Relaxed structures from a DFT study of these cases:
- dichlorobis(cyclopentadienyl)hafnium adsorbed on a full inhibitor layer of acetic acid (bound by AcOH → C2H3O2* + ½ H2; 6.7 per nm²) on bare Cu(111)
- the reaction [C2H3O2]* + HfCp2Cl2 → Cl* + [C2H3O2]Hf(C5H5)2Cl* (HfCp2Cl2 = dichlorobis(cyclopentadienyl)hafnium) at a full inhibitor layer of acetic acid (bound by AcOH → C2H3O2* + ½ H2; 6.7 per nm²) on bare Cu(111)
- dichlorobis(cyclopentadienyl)hafnium adsorbed on a full inhibitor layer of acetic acid (bound by AcOH → C2H3O2* + ½ H2; 6.7 per nm²), less one molecule per cell, on bare Cu(111)
- the reaction [C2H3O2]* + HfCp2Cl2 → Cl* + [C2H3O2]Hf(C5H5)2Cl* (HfCp2Cl2 = dichlorobis(cyclopentadienyl)hafnium) at a full inhibitor layer of acetic acid (bound by AcOH → C2H3O2* + ½ H2; 6.7 per nm²), less one molecule per cell, on bare Cu(111)
- the reaction HfCp2Cl2 → Hf(C5H5)2Cl* + Cl* (HfCp2Cl2 = dichlorobis(cyclopentadienyl)hafnium) at a full inhibitor layer of acetic acid (bound by AcOH → C2H3O2* + ½ H2; 6.7 per nm²), less one molecule per cell, on bare Cu(111)

They can include metastable forms and reference structures, such as a clean host or a free molecule. Learned potentials proposed many of the starting structures, and made any amorphous part.

A slab (C28Cl2Cu108H37HfO18), relaxed in r2SCAN+rVV10 with the first 54 atoms held:
194
Lattice="13.0813 0 0 -6.5407 11.3288 0 0 0 30" pbc="T T F"
Cu 2.907 0 6
Cu 7.267 0 6
Cu 11.628 0 6
Cu 0.727 1.259 6
Cu 5.087 1.259 6
Cu 9.448 1.259 6
Cu -1.454 2.518 6
Cu 2.907 2.518 6
Cu 7.267 2.518 6
Cu 0.727 3.776 6
Cu 5.087 3.776 6
Cu 9.448 3.776 6
Cu -1.454 5.035 6
Cu 2.907 5.035 6
Cu 7.267 5.035 6
Cu -3.634 6.294 6
Cu 0.727 6.294 6
Cu 5.087 6.294 6
Cu -1.454 7.553 6
Cu 2.907 7.553 6
Cu 7.267 7.553 6
Cu -3.634 8.811 6
Cu 0.727 8.811 6
Cu 5.087 8.811 6
Cu -5.814 10.07 6
Cu -1.453 10.07 6
Cu 2.907 10.07 6
Cu 1.454 0 8.056
Cu 5.814 0 8.056
Cu 10.174 0 8.056
Cu -0.727 1.259 8.056
Cu 3.634 1.259 8.056
Cu 7.994 1.259 8.056
Cu 1.454 2.518 8.056
Cu 5.814 2.518 8.056
Cu 10.174 2.518 8.056
Cu -0.727 3.776 8.056
Cu 3.634 3.776 8.056
Cu 7.994 3.776 8.056
Cu -2.907 5.035 8.056
Cu 1.454 5.035 8.056
Cu 5.814 5.035 8.056
Cu -0.727 6.294 8.056
Cu 3.634 6.294 8.056
Cu 7.994 6.294 8.056
Cu -2.907 7.553 8.056
Cu 1.454 7.553 8.056
Cu 5.814 7.553 8.056
Cu -5.087 8.811 8.056
Cu -0.727 8.811 8.056
Cu 3.634 8.811 8.056
Cu -2.907 10.07 8.056
Cu 1.454 10.07 8.056
Cu 5.814 10.07 8.056
Cu 8.697 -0.001 10.098
Cu 2.157 1.261 10.086
Cu 6.536 1.253 10.074
Cu 8.744 2.503 10.087
Cu 6.508 3.763 10.063
Cu 10.897 3.758 10.105
Cu 4.339 5.016 10.126
Cu 8.735 5.01 10.106
Cu -2.184 6.276 10.138
Cu 6.515 6.279 10.054
Cu 4.338 7.528 10.127
Cu 8.733 7.526 10.08
Cu -2.192 8.786 10.135
Cu 2.154 8.774 10.09
Cu 6.533 8.795 10.058
Cu -4.385 10.041 10.088
Cu -0.015 10.04 10.127
Cu 4.357 10.06 10.078
Cu -2.174 11.313 10.074
Cu 6.522 11.325 10.125
Cu 10.898 1.245 10.154
Cu 0.001 2.51 10.166
Cu 4.347 2.503 10.152
Cu 2.174 3.751 10.151
Cu 0.012 5.016 10.157
Cu 2.163 6.282 10.157
Cu -0.009 7.538 10.158
Cu 7.27 2.538 12.014
Cu 7.242 5.04 12.026
Cu 7.255 7.508 12.018
Cu 2.896 10.06 12.023
Cu -3.639 11.286 12.005
Cu 7.255 0.003 12.12
Cu 5.127 1.224 12.122
Cu -1.466 5.014 12.132
Cu 2.913 5.018 12.142
Cu 5.113 6.279 12.142
Cu -3.696 8.796 12.141
Cu 5.091 8.795 12.072
Cu -1.516 10.03 12.14
Cu 7.246 10.033 12.111
Cu 0.708 1.199 12.182
Cu 9.424 1.201 12.18
Cu 2.929 2.429 12.19
Cu 11.624 2.488 12.178
Cu 0.755 3.728 12.242
Cu 5.098 3.743 12.182
Cu 9.444 3.75 12.174
Cu 0.71 6.296 12.216
Cu 9.39 6.271 12.174
Cu -1.488 7.523 12.178
Cu 2.925 7.566 12.185
Cu 0.732 8.838 12.187
Cu 5.024 11.323 12.199
O 8.047 3.189 13.766
O 6.197 9.206 13.757
O 6.192 0.721 13.885
O 3.138 1.631 14.048
O 5.607 6.131 14.039
O 1.093 0.702 14.082
Cl -1.96 3.847 14.068
O 5.373 3.896 14.136
O 2.882 4.997 14.07
O 8.837 6.478 14.085
O -1.502 7.365 14.133
O 3.096 8.115 14.094
O -4.044 8.718 14.076
O 1.157 9.25 14.113
O -1.627 10.233 14.111
O 9.076 1.246 14.184
O 1.086 3.665 14.204
O 0.528 6.428 14.183
O 4.933 10.993 14.205
C 8.412 2.24 14.546
C 2.213 0.965 14.602
C 5.616 10.018 14.572
C -0.915 11.14 14.586
C 2.02 4.344 14.712
C 5.524 5.029 14.658
C -0.512 6.875 14.733
C -4.173 7.608 14.653
C 2.194 8.783 14.669
H -3.572 10.731 15.759
C 2.5 0.373 15.952
C 8.005 2.413 15.973
H 0.007 2.519 16.036
H 6.927 2.568 15.995
C 5.81 9.704 16.022
H 10.55 1.821 16.132
C 2.384 9.092 16.131
C -0.686 11.177 16.068
C 2.152 4.349 16.207
C 5.671 5.105 16.156
C -0.598 6.776 16.234
C -4.256 7.611 16.156
H 5.46 8.685 16.198
H 6.88 9.717 16.228
H 2.809 10.099 16.198
H 0.385 11.09 16.243
H 8.48 3.318 16.347
H 6.738 5.158 16.388
H 1.58 0.219 16.509
H 5.526 0.807 16.47
H 3.196 0.993 16.514
H 2.687 3.443 16.508
H 2.72 5.215 16.54
H -1.143 5.851 16.466
H 5.196 6.011 16.53
H -3.471 6.963 16.542
H 7.862 7.204 16.469
H 8.289 1.556 16.58
H 5.25 4.225 16.638
H -1.161 7.617 16.639
H 3.073 8.387 16.589
H -4.132 8.614 16.557
H 1.427 9.085 16.649
H -1.212 10.361 16.558
H 1.176 4.339 16.684
H 0.388 6.709 16.689
H 5.294 10.413 16.662
C -0.474 2.072 16.898
C 11.24 1.718 16.955
H 9.26 4.977 17.286
C 0.121 1.715 18.133
C 10.985 1.138 18.22
C 9.554 4.724 18.293
H 1.149 1.885 18.413
H 10.038 0.755 18.567
H 8.593 2.743 18.632
Hf -1.468 3.465 18.701
H -2.315 6.49 18.917
C 12.194 1.153 18.972
C 9.198 3.55 19.009
C -2.767 5.542 19.17
Cl 0.471 4.688 19.372
H 12.338 0.74 19.959
C 9.785 3.621 20.303
C -2.632 4.872 20.399
H 9.68 2.891 21.09
H -2.054 5.218 21.242

A slab (C28Cl2Cu108H37HfO18), relaxed in r2SCAN+rVV10 with the first 54 atoms held:
194
Lattice="13.0813 0 0 -6.5407 11.3288 0 0 0 30" pbc="T T F"
Cu 2.907 0 6
Cu 7.267 0 6
Cu 11.628 0 6
Cu 0.727 1.259 6
Cu 5.087 1.259 6
Cu 9.448 1.259 6
Cu -1.454 2.518 6
Cu 2.907 2.518 6
Cu 7.267 2.518 6
Cu 0.727 3.776 6
Cu 5.087 3.776 6
Cu 9.448 3.776 6
Cu -1.454 5.035 6
Cu 2.907 5.035 6
Cu 7.267 5.035 6
Cu -3.634 6.294 6
Cu 0.727 6.294 6
Cu 5.087 6.294 6
Cu -1.454 7.553 6
Cu 2.907 7.553 6
Cu 7.267 7.553 6
Cu -3.634 8.811 6
Cu 0.727 8.811 6
Cu 5.087 8.811 6
Cu -5.814 10.07 6
Cu -1.453 10.07 6
Cu 2.907 10.07 6
Cu 1.454 0 8.056
Cu 5.814 0 8.056
Cu 10.174 0 8.056
Cu -0.727 1.259 8.056
Cu 3.634 1.259 8.056
Cu 7.994 1.259 8.056
Cu 1.454 2.518 8.056
Cu 5.814 2.518 8.056
Cu 10.174 2.518 8.056
Cu -0.727 3.776 8.056
Cu 3.634 3.776 8.056
Cu 7.994 3.776 8.056
Cu -2.907 5.035 8.056
Cu 1.454 5.035 8.056
Cu 5.814 5.035 8.056
Cu -0.727 6.294 8.056
Cu 3.634 6.294 8.056
Cu 7.994 6.294 8.056
Cu -2.907 7.553 8.056
Cu 1.454 7.553 8.056
Cu 5.814 7.553 8.056
Cu -5.087 8.811 8.056
Cu -0.727 8.811 8.056
Cu 3.634 8.811 8.056
Cu -2.907 10.07 8.056
Cu 1.454 10.07 8.056
Cu 5.814 10.07 8.056
Cu 8.698 -0.001 10.098
Cu 2.148 1.249 10.084
Cu 6.541 1.256 10.074
Cu 4.345 2.489 10.13
Cu 8.744 2.504 10.089
Cu 2.169 3.749 10.142
Cu 6.515 3.77 10.077
Cu 10.891 3.76 10.106
Cu 4.339 5.005 10.107
Cu 8.716 5.013 10.136
Cu -2.186 6.273 10.141
Cu 2.162 6.283 10.149
Cu 6.525 6.277 10.052
Cu -4.343 7.527 10.079
Cu 4.34 7.528 10.119
Cu -2.188 8.783 10.136
Cu 2.155 8.774 10.089
Cu 6.533 8.799 10.051
Cu -4.378 10.047 10.101
Cu -0.012 10.04 10.126
Cu 4.355 10.06 10.077
Cu -2.176 11.306 10.077
Cu 6.517 11.322 10.125
Cu 10.898 1.246 10.155
Cu -0.001 2.512 10.169
Cu 0.01 5.014 10.158
Cu -0.008 7.537 10.157
Cu 7.278 2.547 12.026
Cu 7.26 7.534 11.999
Cu 2.893 10.059 12.025
Cu -3.631 11.297 12.034
Cu 7.263 0.002 12.12
Cu 5.142 1.212 12.109
Cu -1.463 5.011 12.136
Cu 2.923 5.017 12.124
Cu 7.218 5.068 12.096
Cu 5.09 6.275 12.104
Cu -3.689 8.802 12.144
Cu 5.093 8.788 12.07
Cu -1.502 10.02 12.138
Cu 7.244 10.036 12.112
Cu 0.679 1.193 12.185
Cu 9.426 1.206 12.177
Cu 2.901 2.432 12.152
Cu 11.618 2.49 12.177
Cu 5.07 3.693 12.151
Cu 9.44 3.76 12.18
Cu 0.719 6.288 12.207
Cu 9.396 6.281 12.183
Cu -1.474 7.519 12.183
Cu 2.933 7.563 12.183
Cu 0.744 8.83 12.186
Cu 5.015 11.311 12.202
Cu 0.763 3.729 12.254
O 8.047 3.183 13.798
O 6.042 5.793 13.84
O 6.181 9.169 13.774
O 6.221 0.703 13.882
O 3.124 1.375 13.904
O 0.986 0.74 14.129
Cl -1.912 3.835 14.08
O 2.956 5.049 14.056
O 8.952 6.478 14.114
O -1.452 7.377 14.142
O 3.126 8.075 14.108
O -4.028 8.725 14.077
O 1.197 9.229 14.109
O -1.587 10.206 14.11
O 9.101 1.246 14.181
O 1.213 3.647 14.207
O 5.295 3.705 14.153
O 0.555 6.391 14.173
O 4.908 10.956 14.206
C 2.154 0.876 14.568
C 8.437 2.231 14.562
C 5.675 4.812 14.582
C 5.604 9.992 14.58
C -0.888 11.123 14.584
C 2.124 4.364 14.706
C -0.471 6.861 14.732
C -4.105 7.614 14.667
C 2.225 8.752 14.674
H -3.545 10.726 15.769
C 2.48 0.347 15.933
C 8.063 2.387 16.001
H 0.081 2.543 16.047
C 5.819 9.71 16.035
H 10.624 1.846 16.125
H 6.983 2.521 16.057
C 5.754 5.066 16.06
C 2.4 9.065 16.137
C -0.677 11.176 16.068
C 2.266 4.373 16.201
C -0.546 6.756 16.233
C -4.184 7.633 16.17
H 6.892 9.678 16.218
H 2.835 10.067 16.207
H 6.803 5.208 16.328
H 5.224 5.993 16.284
H 5.426 8.715 16.253
H 0.393 11.106 16.259
H 8.534 3.296 16.371
H 1.579 0.182 16.516
H 5.516 0.805 16.457
H 3.161 1.02 16.453
H 2.84 3.49 16.499
H 2.8 5.261 16.531
H -1.103 5.838 16.465
H 7.942 7.214 16.491
H 8.377 1.53 16.592
H 5.332 4.242 16.631
H -3.388 7.004 16.563
H -1.09 7.603 16.649
H 3.073 8.354 16.61
H -4.078 8.643 16.56
H 1.436 9.071 16.643
H -1.199 10.358 16.559
H 1.295 4.323 16.685
H 0.443 6.67 16.678
H 5.347 10.458 16.666
C -0.407 2.101 16.908
C 11.307 1.746 16.955
H 9.305 4.996 17.279
C 0.178 1.75 18.149
C 11.043 1.171 18.221
C 9.6 4.749 18.288
H 1.203 1.924 18.437
H 10.092 0.787 18.56
H 8.653 2.763 18.638
Hf -1.419 3.504 18.693
H -2.277 6.525 18.903
C 12.245 1.191 18.983
C 9.251 3.577 19.011
C -2.725 5.576 19.161
Cl 0.518 4.743 19.342
H 12.382 0.784 19.973
C 9.838 3.659 20.304
C -2.584 4.912 20.393
H 9.74 2.931 21.095
H -2.008 5.265 21.234

A slab (C28Cl2Cu108H37HfO18, net moment 0.9 μB), relaxed in r2SCAN+rVV10 with the first 54 atoms held:
194
Lattice="13.0813 0 0 -6.5407 11.3288 0 0 0 30" pbc="T T F"
Cu 2.907 0 6
Cu 7.267 0 6
Cu 11.628 0 6
Cu 0.727 1.259 6
Cu 5.087 1.259 6
Cu 9.448 1.259 6
Cu -1.454 2.518 6
Cu 2.907 2.518 6
Cu 7.267 2.518 6
Cu 0.727 3.776 6
Cu 5.087 3.776 6
Cu 9.448 3.776 6
Cu -1.454 5.035 6
Cu 2.907 5.035 6
Cu 7.267 5.035 6
Cu -3.634 6.294 6
Cu 0.727 6.294 6
Cu 5.087 6.294 6
Cu -1.454 7.553 6
Cu 2.907 7.553 6
Cu 7.267 7.553 6
Cu -3.634 8.811 6
Cu 0.727 8.811 6
Cu 5.087 8.811 6
Cu -5.814 10.07 6
Cu -1.453 10.07 6
Cu 2.907 10.07 6
Cu 1.454 0 8.056
Cu 5.814 0 8.056
Cu 10.174 0 8.056
Cu -0.727 1.259 8.056
Cu 3.634 1.259 8.056
Cu 7.994 1.259 8.056
Cu 1.454 2.518 8.056
Cu 5.814 2.518 8.056
Cu 10.174 2.518 8.056
Cu -0.727 3.776 8.056
Cu 3.634 3.776 8.056
Cu 7.994 3.776 8.056
Cu -2.907 5.035 8.056
Cu 1.454 5.035 8.056
Cu 5.814 5.035 8.056
Cu -0.727 6.294 8.056
Cu 3.634 6.294 8.056
Cu 7.994 6.294 8.056
Cu -2.907 7.553 8.056
Cu 1.454 7.553 8.056
Cu 5.814 7.553 8.056
Cu -5.087 8.811 8.056
Cu -0.727 8.811 8.056
Cu 3.634 8.811 8.056
Cu -2.907 10.07 8.056
Cu 1.454 10.07 8.056
Cu 5.814 10.07 8.056
Cu 2.157 1.26 10.085
Cu 6.537 1.252 10.075
Cu 8.744 2.502 10.088
Cu 6.508 3.762 10.064
Cu 10.896 3.757 10.105
Cu 4.338 5.015 10.126
Cu 8.733 5.008 10.107
Cu -2.185 6.275 10.135
Cu 6.515 6.278 10.056
Cu 4.338 7.527 10.128
Cu 8.732 7.525 10.08
Cu -2.193 8.786 10.135
Cu 2.153 8.772 10.09
Cu 6.533 8.793 10.06
Cu -4.385 10.04 10.089
Cu -0.016 10.039 10.127
Cu 4.356 10.058 10.078
Cu -2.175 11.312 10.075
Cu 2.155 11.326 10.099
Cu 6.521 11.323 10.124
Cu 10.897 1.243 10.153
Cu 0.001 2.509 10.165
Cu 4.347 2.502 10.15
Cu 2.174 3.75 10.151
Cu 0.012 5.015 10.155
Cu 2.163 6.28 10.158
Cu -0.009 7.538 10.157
Cu 7.271 2.538 12.018
Cu 7.242 5.039 12.031
Cu 7.256 7.508 12.023
Cu 2.895 10.058 12.024
Cu -3.639 11.287 12.008
Cu 7.254 0.002 12.122
Cu 5.126 1.225 12.12
Cu -1.464 5.016 12.13
Cu 2.913 5.018 12.145
Cu 5.112 6.277 12.143
Cu -3.696 8.796 12.143
Cu 5.091 8.793 12.073
Cu -1.517 10.029 12.141
Cu 7.246 10.032 12.114
Cu 0.708 1.199 12.178
Cu 9.423 1.199 12.179
Cu 2.927 2.431 12.189
Cu 11.625 2.484 12.174
Cu 0.754 3.728 12.239
Cu 5.097 3.743 12.179
Cu 9.445 3.749 12.178
Cu 0.71 6.296 12.216
Cu 9.391 6.271 12.168
Cu -1.488 7.522 12.175
Cu 2.924 7.565 12.186
Cu 0.731 8.836 12.186
Cu 5.023 11.32 12.196
O 8.043 3.185 13.77
O 6.198 9.203 13.752
O 6.189 0.723 13.875
O 3.136 1.629 14.04
Cl -1.963 3.835 14.048
O 5.609 6.124 14.035
O 1.094 0.695 14.071
O 5.369 3.89 14.129
O 2.879 4.996 14.073
O 8.828 6.476 14.07
O -1.506 7.36 14.126
O 3.099 8.131 14.088
O -4.043 8.714 14.075
O 1.159 9.263 14.106
O -1.629 10.236 14.111
O 9.071 1.24 14.177
O 1.08 3.667 14.194
O 0.529 6.437 14.178
O 4.933 10.99 14.196
C 8.415 2.236 14.548
C 2.209 0.966 14.597
C -4.175 7.601 14.648
C 5.62 10.019 14.568
C -0.92 11.147 14.584
C 2.008 4.348 14.71
C 5.519 5.022 14.655
C -0.511 6.884 14.731
C 2.198 8.8 14.663
H -3.6 10.739 15.778
C 2.486 0.39 15.955
C 8.031 2.411 15.981
H 6.958 2.596 16.02
C 5.823 9.716 16.017
H 0.008 2.508 16.137
C -4.254 7.591 16.149
C 2.392 9.117 16.122
C -0.696 11.199 16.064
H 10.549 1.827 16.205
C 2.117 4.363 16.207
C 5.654 5.094 16.153
C -0.588 6.809 16.232
H 5.465 8.702 16.207
H 6.895 9.72 16.214
H 2.823 10.122 16.182
H 0.374 11.106 16.244
H 8.538 3.299 16.355
H 6.718 5.138 16.397
H 1.564 0.259 16.513
H 5.523 0.836 16.453
H 3.19 1.008 16.508
H 2.629 3.45 16.526
H 2.697 5.221 16.541
H -1.129 5.89 16.49
H 5.183 6.003 16.525
H -3.475 6.931 16.529
H 7.861 7.19 16.46
H 8.302 1.545 16.579
H 5.22 4.217 16.629
H -1.146 7.659 16.624
H 3.077 8.411 16.584
H -4.12 8.589 16.56
H 1.436 9.119 16.642
H -1.229 10.392 16.562
H 1.134 4.375 16.669
H 0.401 6.75 16.68
H 5.32 10.437 16.656
C 11.235 1.698 17.027
C -0.479 2.047 16.987
H 9.293 4.943 17.325
C 0.106 1.661 18.217
C 10.97 1.093 18.279
C 9.56 4.704 18.343
H 1.133 1.823 18.508
H 10.017 0.71 18.614
H 8.567 2.74 18.695
Hf -1.481 3.424 18.814
C 12.175 1.081 19.033
H -2.297 6.463 18.961
C 9.17 3.549 19.072
C -2.771 5.528 19.221
Cl 0.469 4.69 19.388
H 12.311 0.655 20.016
C 9.72 3.641 20.378
C -2.676 4.88 20.466
H 9.59 2.928 21.177
H -2.118 5.235 21.319

A slab (C28Cl2Cu108H37HfO18), relaxed in r2SCAN+rVV10 with the first 54 atoms held:
194
Lattice="13.0813 0 0 -6.5407 11.3288 0 0 0 30" pbc="T T F"
Cu 2.907 0 6
Cu 7.267 0 6
Cu 11.628 0 6
Cu 0.727 1.259 6
Cu 5.087 1.259 6
Cu 9.448 1.259 6
Cu -1.454 2.518 6
Cu 2.907 2.518 6
Cu 7.267 2.518 6
Cu 0.727 3.776 6
Cu 5.087 3.776 6
Cu 9.448 3.776 6
Cu -1.454 5.035 6
Cu 2.907 5.035 6
Cu 7.267 5.035 6
Cu -3.634 6.294 6
Cu 0.727 6.294 6
Cu 5.087 6.294 6
Cu -1.454 7.553 6
Cu 2.907 7.553 6
Cu 7.267 7.553 6
Cu -3.634 8.811 6
Cu 0.727 8.811 6
Cu 5.087 8.811 6
Cu -5.814 10.07 6
Cu -1.453 10.07 6
Cu 2.907 10.07 6
Cu 1.454 0 8.056
Cu 5.814 0 8.056
Cu 10.174 0 8.056
Cu -0.727 1.259 8.056
Cu 3.634 1.259 8.056
Cu 7.994 1.259 8.056
Cu 1.454 2.518 8.056
Cu 5.814 2.518 8.056
Cu 10.174 2.518 8.056
Cu -0.727 3.776 8.056
Cu 3.634 3.776 8.056
Cu 7.994 3.776 8.056
Cu -2.907 5.035 8.056
Cu 1.454 5.035 8.056
Cu 5.814 5.035 8.056
Cu -0.727 6.294 8.056
Cu 3.634 6.294 8.056
Cu 7.994 6.294 8.056
Cu -2.907 7.553 8.056
Cu 1.454 7.553 8.056
Cu 5.814 7.553 8.056
Cu -5.087 8.811 8.056
Cu -0.727 8.811 8.056
Cu 3.634 8.811 8.056
Cu -2.907 10.07 8.056
Cu 1.454 10.07 8.056
Cu 5.814 10.07 8.056
Cu 2.183 1.249 10.141
Cu 10.876 1.229 10.097
Cu 0.012 2.474 10.109
Cu 4.353 2.504 10.142
Cu 8.697 2.484 10.102
Cu 6.525 3.729 10.111
Cu 10.894 3.745 10.068
Cu 2.184 3.76 10.103
Cu -0.007 5.011 10.071
Cu 4.347 5.022 10.132
Cu 8.718 5.027 10.087
Cu -2.208 6.271 10.101
Cu 2.189 6.281 10.103
Cu 6.519 6.283 10.063
Cu 0.004 7.547 10.068
Cu 4.357 7.549 10.142
Cu 8.72 7.519 10.065
Cu -2.189 8.807 10.085
Cu 2.157 8.803 10.141
Cu 6.507 8.81 10.083
Cu 4.324 10.047 10.142
Cu -4.366 10.061 10.077
Cu -2.18 11.309 10.138
Cu 6.528 11.327 10.098
Cu 6.549 1.245 10.166
Cu -0.006 10.063 10.161
Cu 2.159 11.301 10.181
Cu 7.308 5.035 12.032
Cu -1.477 7.467 12.048
Cu 7.263 7.527 12.019
Cu 11.612 0.008 12.102
Cu 5.076 1.237 12.137
Cu 9.455 1.269 12.14
Cu -1.461 2.542 12.085
Cu 0.677 3.769 12.1
Cu 9.475 3.777 12.068
Cu -1.464 5.006 12.121
Cu 0.678 6.234 12.065
Cu 5.117 6.29 12.139
Cu 2.908 7.515 12.123
Cu -3.622 8.741 12.053
Cu 7.25 10.085 12.061
Cu -3.656 11.277 12.134
Cu 0.696 1.265 12.213
Cu 2.872 2.53 12.17
Cu 7.317 2.554 12.246
Cu 5.111 3.777 12.156
Cu 2.852 5.031 12.155
Cu 0.676 8.716 12.172
Cu 5.113 8.817 12.214
Cu -1.497 9.976 12.185
Cu 2.858 10.033 12.235
Cu 9.463 6.228 12.254
Cu 0.685 11.285 12.255
O -4.877 8.475 13.624
O 5.97 6.187 13.947
O 2.971 7.558 14.031
O 5.124 11.275 14.014
O 5.111 1.211 14.051
O 9.513 1.387 14.066
O 2.935 2.742 14.109
O 5.441 4.02 14.081
O 2.815 4.968 14.103
O 0.236 8.217 14.075
O -1.723 9.302 14.085
O -3.829 11.085 14.058
O 0.895 1.054 14.163
O 7.77 2.774 14.234
O 5.48 9.074 14.169
O 2.702 9.774 14.187
O 0.404 11.271 14.231
O 9.048 6.535 14.317
C 8.459 7.612 14.546
C 5.87 5.086 14.577
C 1.871 0.454 14.685
C 5.963 0.574 14.713
C 8.655 2.02 14.727
C 2.99 3.862 14.68
C 2.788 8.621 14.683
C -0.764 8.718 14.662
C 5.317 10.224 14.671
H 9.798 4.24 15.01
H -1.847 6.448 15.011
H 11.514 2.119 15.135
C -1.318 3.171 15.139
C -2.207 4.265 15.075
C -0.067 5.099 15.125
C -1.433 5.458 15.076
H 0.774 5.777 15.131
H 0.869 3.063 15.234
C -0.002 3.689 15.186
H 6.883 8.101 15.801
C 7.965 7.994 15.9
C 6.353 5.075 15.996
H 7.415 5.316 15.962
C 2.081 0.589 16.168
C 5.745 0.57 16.203
C 8.731 1.83 16.22
C 3.259 3.879 16.159
C 2.694 8.451 16.174
C -0.799 8.61 16.163
H -4.714 8.976 16.153
C 5.344 10.404 16.164
H 2.993 1.169 16.299
H 8.632 0.761 16.41
H 4.106 3.226 16.361
H 1.948 7.69 16.401
H 6.133 11.108 16.422
H -1.702 11.328 16.403
H 5.574 1.593 16.54
H 6.212 4.099 16.45
H 3.458 4.891 16.5
H -0.48 7.622 16.49
H 3.65 8.075 16.542
H 4.404 10.868 16.464
H 9.717 2.122 16.582
H 5.853 5.849 16.579
H -1.786 8.856 16.55
H -0.074 9.32 16.56
H -4.298 10.944 16.631
H 6.579 0.136 16.746
H 1.256 1.103 16.655
H 7.955 2.38 16.747
H 2.401 3.497 16.711
H 8.206 7.266 16.665
H 2.451 9.387 16.673
H 5.483 9.471 16.701
H 8.879 4.555 17.097
H -2.923 6.924 17.164
Hf -1.098 4.429 17.32
C 9.607 4.864 17.826
C -2.804 6.119 17.867
Cl -0.638 2.215 18.133
Cl 0.916 5.506 18.082
C 10.062 4.096 18.916
C -1.954 6.116 18.991
H 9.773 3.082 19.141
H -1.284 6.911 19.278
C -2.064 4.86 19.626
H -1.493 4.527 20.478
